Relaxed structures: R3m BaTiO3(11-20) on Fd-3m Y2Ti2O7(110)

3 cells of BaTiO3(11-20) on 1 of Y2Ti2O7(110), with [0001] along [1-10]; the film is strained by +2.9% and +2.6% in the plane and −0.7% along its normal. The learned potential PET-MAD placed the film on the substrate, for up to three pairs of terminations. DFT then relaxed up to 6 Å on each side of the interface, with the rest of the substrate held and the rest of the film rigid, and the same atoms of each slab alone.

The interface (21 Ba, 147 O, 45 Ti and 24 Y atoms), relaxed in r2SCAN+rVV10:
237
Lattice="7.1271 0 0 0 10.0793 0 0 0 56" pbc="T T F"
O 2 2.576 7.108
O 5.124 2.575 7.105
Y 7.125 4.025 7.425
Ti 3.562 3.559 7.461
O 2.16 5.068 7.642
O 4.972 5.071 7.643
O 0.002 5.932 8.728
O 3.562 0.152 9.049
O 3.564 7.019 9.04
O 0 9.928 9
Y 1.793 1.359 9.083
Y 5.333 1.358 9.083
O 7.126 2.785 9.121
Ti 1.869 6.147 9.133
Ti 5.257 6.149 9.132
O 3.563 3.017 9.177
O 1.45 7.645 10.394
O 5.677 7.645 10.394
O 2 5.03 10.564
O 5.125 5.031 10.563
Y 3.565 8.757 10.583
Ti 0 8.946 10.563
Ti 3.565 3.728 11.037
Y 0.001 3.649 11.079
O 1.444 0.04 11.195
O 5.68 0.04 11.192
O 2.118 2.55 11.239
O 5.009 2.55 11.24
O 3.563 4.652 12.634
Y 5.402 6.449 12.639
Y 1.722 6.451 12.637
O 3.562 7.64 12.577
O 7.126 8.039 12.641
O 3.566 0.519 12.704
Ti 1.795 1.181 12.673
Ti 5.347 1.183 12.673
O 0 2.076 12.686
O 7.125 5.097 12.692
O 1.461 0 14.118
O 5.666 0 14.118
O 2.103 2.52 14.118
O 5.024 2.52 14.118
Y 0 3.78 14.439
Ti 3.564 3.78 14.439
Ti 0 8.819 14.439
Y 3.564 8.819 14.439
O 2.103 5.04 14.76
O 5.024 5.04 14.76
O 1.461 7.559 14.76
O 5.666 7.559 14.76
O 3.564 0 16.221
Y 1.782 1.26 16.221
Y 5.345 1.26 16.221
O 0 2.52 16.221
O 3.564 2.974 16.221
O 0 5.494 16.221
Ti 1.782 6.3 16.221
Ti 5.345 6.3 16.221
O 3.564 7.106 16.221
O 0 9.625 16.221
O 2.103 5.04 17.681
O 5.024 5.04 17.681
O 1.461 7.559 17.681
O 5.666 7.559 17.681
Y 0 3.78 18.002
Ti 3.564 3.78 18.002
Ti 0 8.819 18.002
Y 3.564 8.819 18.002
O 1.461 0 18.323
O 5.666 0 18.323
O 2.103 2.52 18.323
O 5.024 2.52 18.323
O 3.564 0.454 19.784
Ti 1.782 1.26 19.784
Ti 5.345 1.26 19.784
O 0 2.066 19.784
O 3.564 4.586 19.784
O 0 5.04 19.784
Y 1.782 6.3 19.784
Y 5.345 6.3 19.784
O 3.564 7.559 19.784
O 0 8.013 19.784
O 1.461 0 21.245
O 5.666 0 21.245
O 2.103 2.52 21.245
O 5.024 2.52 21.245
Y 0 3.78 21.566
Ti 3.564 3.78 21.566
Ti 0 8.819 21.566
Y 3.564 8.819 21.566
O 2.103 5.04 21.887
O 5.024 5.04 21.887
O 1.461 7.559 21.887
O 5.666 7.559 21.887
O 3.533 0.025 23.339
Y 1.806 1.349 23.252
Y 5.287 1.37 23.349
O 3.55 2.991 23.345
O 0.002 5.516 23.339
Ti 5.355 6.263 23.296
O 3.56 7.096 23.33
O 0.006 2.571 23.391
Ti 1.791 6.245 23.357
O 0.032 9.658 23.351
O 1.405 7.622 24.695
O 5.652 7.582 24.727
O 2.177 5.07 24.821
O 5.03 5.086 24.821
Ti 7.102 8.724 25.01
Y 3.454 8.699 25.051
O 5.608 0.016 25.333
Y 0.068 3.792 25.315
Ti 3.598 3.906 25.361
O 5.044 2.596 25.474
O 2.13 2.601 25.566
O 1.413 10.036 25.579
Ti 5.407 1.151 26.702
Y 5.371 6.32 26.729
Ti 1.714 1.241 26.805
O 3.566 0.647 26.898
O 7.122 2.038 26.884
O 0.059 5.171 26.943
O 3.628 7.63 26.862
O 6.891 8.053 26.894
O 3.707 4.67 27.073
Y 1.945 6.041 27.518
O 5.775 0.086 28.211
Ti 0.276 8.989 28.381
O 1.484 0.392 28.552
O 1.769 7.91 28.64
Y 3.682 9.173 28.592
O 4.417 7.061 29.517
O 1.639 5.085 29.623
O 3.936 1.877 29.674
O 6.679 8.486 29.953
Ba 4.095 4.349 30.521
O 3.695 9.521 30.795
Ba 6.376 0.931 30.875
Ti 2.965 1.201 30.968
O 1.509 2.619 30.974
Ti 0.759 4.346 31.03
O 6.449 5.83 31.007
Ti 5.467 7.371 30.978
Ba 1.79 7.556 31.123
O 6.298 3.414 32.204
O 1.47 0.064 32.303
O 4.066 6.722 32.332
O 3.947 1.825 32.376
O 1.703 5.069 32.377
O 6.317 8.432 32.461
O 6.296 1.025 33.702
Ti 5.399 2.627 33.676
Ti 0.602 9.288 33.696
Ba 4.093 9.333 33.71
Ba 1.709 2.555 33.796
O 4.019 4.336 33.764
Ti 3.097 5.892 33.777
Ba 6.512 5.962 33.806
O 1.621 7.712 33.776
O 1.573 0.094 35.098
O 6.382 3.457 35.059
O 4.01 6.774 35.115
O 3.972 1.762 35.178
O 1.648 5.106 35.169
O 6.34 8.478 35.197
Ti 3.036 0.919 36.544
Ba 6.493 0.919 36.544
O 1.612 2.668 36.544
Ti 0.66 4.279 36.544
Ba 4.117 4.279 36.544
O 6.363 6.028 36.544
Ba 1.741 7.639 36.544
Ti 5.412 7.638 36.544
O 3.987 9.387 36.544
O 3.969 1.73 37.933
O 1.594 5.09 37.933
O 6.345 8.45 37.933
O 1.595 0.053 37.967
O 6.346 3.412 37.967
O 3.97 6.772 37.967
O 6.363 0.988 39.353
Ba 1.741 2.599 39.352
Ti 5.412 2.599 39.352
O 3.987 4.348 39.353
Ti 3.036 5.959 39.352
Ba 6.493 5.959 39.352
O 1.612 7.707 39.353
Ti 0.66 9.318 39.352
Ba 4.117 9.319 39.352
O 1.594 0.051 40.742
O 6.345 3.41 40.742
O 3.969 6.77 40.742
O 3.97 1.732 40.776
O 1.595 5.092 40.776
O 6.346 8.452 40.776
Ti 3.036 0.919 42.161
Ba 6.493 0.919 42.16
O 1.612 2.668 42.161
Ti 0.66 4.279 42.161
Ba 4.117 4.279 42.16
O 6.363 6.028 42.161
Ba 1.741 7.639 42.16
Ti 5.412 7.638 42.161
O 3.987 9.387 42.161
O 1.595 0.053 43.584
O 3.969 1.73 43.55
O 6.346 3.412 43.584
O 1.594 5.09 43.55
O 3.97 6.772 43.584
O 6.345 8.45 43.55
Ba 1.72 2.574 44.929
Ba 6.472 5.934 44.929
Ba 4.096 9.294 44.929
O 6.358 0.988 44.993
Ti 5.413 2.572 44.997
O 3.982 4.348 44.993
Ti 3.038 5.931 44.997
O 1.606 7.708 44.993
Ti 0.662 9.291 44.997
O 3.976 1.733 46.247
O 1.6 5.093 46.247
O 6.351 8.452 46.247
O 1.508 0.015 46.455
O 6.26 3.375 46.455
O 3.884 6.735 46.455
Ti 3.129 0.992 47.668
O 1.534 2.606 47.726
Ti 0.754 4.351 47.668
O 6.286 5.965 47.726
Ti 5.505 7.711 47.668
O 3.91 9.325 47.726
Ba 6.454 0.887 47.869
Ba 4.079 4.247 47.869
Ba 1.703 7.607 47.869
O 4.05 1.795 48.898
O 1.674 5.155 48.898
O 6.426 8.515 48.898

The strained slab of R3m BaTiO3(11-20) alone (21 Ba, 63 O and 21 Ti atoms), relaxed in r2SCAN+rVV10:
105
Lattice="7.1271 0 0 0 10.0793 0 0 0 33.6" pbc="T T F"
O 4.022 1.781 7.278
O 1.65 5.144 7.28
O 6.39 8.496 7.275
Ba 6.397 0.88 8.291
Ba 4.021 4.24 8.294
Ba 1.652 7.606 8.29
Ti 3.086 0.991 8.507
O 1.516 2.604 8.459
Ti 0.711 4.353 8.507
O 6.271 5.959 8.461
Ti 5.464 7.703 8.509
O 3.887 9.324 8.46
O 1.469 0.001 9.679
O 6.221 3.358 9.679
O 3.846 6.72 9.677
O 3.939 1.719 9.931
O 1.564 5.077 9.931
O 6.316 8.438 9.929
O 6.332 0.982 11.158
Ba 1.691 2.576 11.233
Ti 5.39 2.57 11.157
O 3.956 4.344 11.157
Ti 3.013 5.931 11.158
Ba 6.443 5.936 11.234
O 1.581 7.702 11.157
Ti 0.638 9.29 11.157
Ba 4.067 9.296 11.233
O 1.597 0.072 12.525
O 6.349 3.433 12.525
O 3.973 6.793 12.525
O 3.969 1.749 12.65
O 1.594 5.11 12.649
O 6.345 8.468 12.649
Ti 3.013 0.909 13.997
Ba 6.469 0.91 13.997
O 1.588 2.658 13.998
Ti 0.637 4.269 13.997
Ba 4.094 4.27 13.997
O 6.34 6.018 13.998
Ba 1.718 7.629 13.997
Ti 5.389 7.629 13.997
O 3.964 9.378 13.998
O 1.571 0.043 15.421
O 3.946 1.721 15.386
O 6.323 3.403 15.421
O 1.57 5.081 15.386
O 3.947 6.763 15.421
O 6.322 8.441 15.386
O 6.34 0.979 16.806
Ba 1.718 2.59 16.805
Ti 5.389 2.589 16.806
O 3.964 4.338 16.806
Ti 3.013 5.949 16.806
Ba 6.469 5.95 16.805
O 1.588 7.698 16.806
Ti 0.637 9.309 16.806
Ba 4.094 9.309 16.805
O 1.57 0.041 18.195
O 3.947 1.723 18.229
O 6.322 3.401 18.195
O 1.571 5.083 18.229
O 3.946 6.761 18.195
O 6.323 8.443 18.229
Ti 3.013 0.909 19.614
Ba 6.469 0.91 19.613
O 1.588 2.658 19.614
Ti 0.637 4.269 19.614
Ba 4.094 4.27 19.613
O 6.34 6.018 19.614
Ba 1.718 7.629 19.613
Ti 5.389 7.629 19.614
O 3.964 9.378 19.614
O 1.571 0.043 21.037
O 3.946 1.721 21.003
O 6.323 3.403 21.037
O 1.57 5.081 21.003
O 3.947 6.763 21.037
O 6.322 8.441 21.003
O 6.334 0.979 22.446
Ba 1.697 2.565 22.382
O 3.959 4.338 22.446
Ba 6.448 5.925 22.382
O 1.583 7.698 22.446
Ba 4.072 9.284 22.382
Ti 5.39 2.562 22.45
Ti 3.014 5.922 22.45
Ti 0.638 9.282 22.45
O 3.952 1.723 23.7
O 1.577 5.083 23.7
O 6.328 8.443 23.7
O 1.485 0.006 23.908
O 6.236 3.366 23.908
O 3.861 6.725 23.908
Ti 3.106 0.982 25.121
Ti 0.73 4.342 25.121
Ti 5.481 7.702 25.121
O 1.511 2.596 25.179
O 6.262 5.956 25.179
O 3.887 9.316 25.179
Ba 6.431 0.878 25.322
Ba 4.055 4.238 25.322
Ba 1.679 7.597 25.322
O 4.027 1.786 26.352
O 1.651 5.145 26.352
O 6.402 8.505 26.352
